Relaxed crystal structures

BaPdO2 (P4/mmm), relaxed in HSE06:
{"group": "P4/mmm", "cell": {"a": 4.075, "c": 3.801}, "sites": [["Ba", "1d", 0.5, 0.5, 0.5], ["Pd", "1a", 0, 0, 0], ["O", "2f", 0, 0.5, 0]]}

Ag2PdO2 (Immm), relaxed in HSE06:
{"group": "Immm", "cell": {"a": 4.504, "b": 3.022, "c": 10.264}, "sites": [["Ag", "4i", 0, 0, 0.3558], ["Pd", "2a", 0, 0, 0], ["O", "4j", 0, 0.5, 0.1315]]}

HgPdO2 (C2/m), relaxed in HSE06:
{"group": "C2/m", "cell": {"a": 7.251, "b": 3.061, "c": 6.042, "beta": 116.13}, "sites": [["Pd", "2a", 0, 0, 0], ["Hg", "2d", 0, 0.5, 0.5], ["O", "4i", 0.1058, 0.5, 0.2431]]}

Ag2PdO2 (Cmmm), relaxed in HSE06:
{"group": "Cmmm", "cell": {"a": 7.101, "b": 9.691, "c": 3.026}, "sites": [["Pd", "2a", 0, 0, 0], ["Ag", "4f", 0.25, 0.25, 0.5], ["O", "4j", 0, 0.1373, 0.5]]}

Cu2PdO2 (Cmmm), relaxed in HSE06:
{"group": "Cmmm", "cell": {"a": 5.869, "b": 9.764, "c": 3.024}, "sites": [["Pd", "2a", 0, 0, 0], ["Cu", "4f", 0.25, 0.25, 0.5], ["O", "4j", 0, 0.1372, 0.5]]}

PbPdO2 (Imma), relaxed in HSE06:
{"group": "Imma", "cell": {"a": 9.424, "b": 5.426, "c": 4.762}, "sites": [["Pb", "4e", 0, 0.25, 0.7366], ["Pd", "4c", 0.25, 0.25, 0.25], ["O", "8f", 0.1517, 0, 0]]}

Ag2Pd3O4 (P6/mmm), relaxed in HSE06:
{"group": "P6/mmm", "cell": {"a": 5.665, "c": 6.549}, "sites": [["Pd", "3f", 0.5, 0, 0], ["Ag", "2d", "1/3", "2/3", 0.5], ["O", "4h", "1/3", "2/3", 0.1844]]}
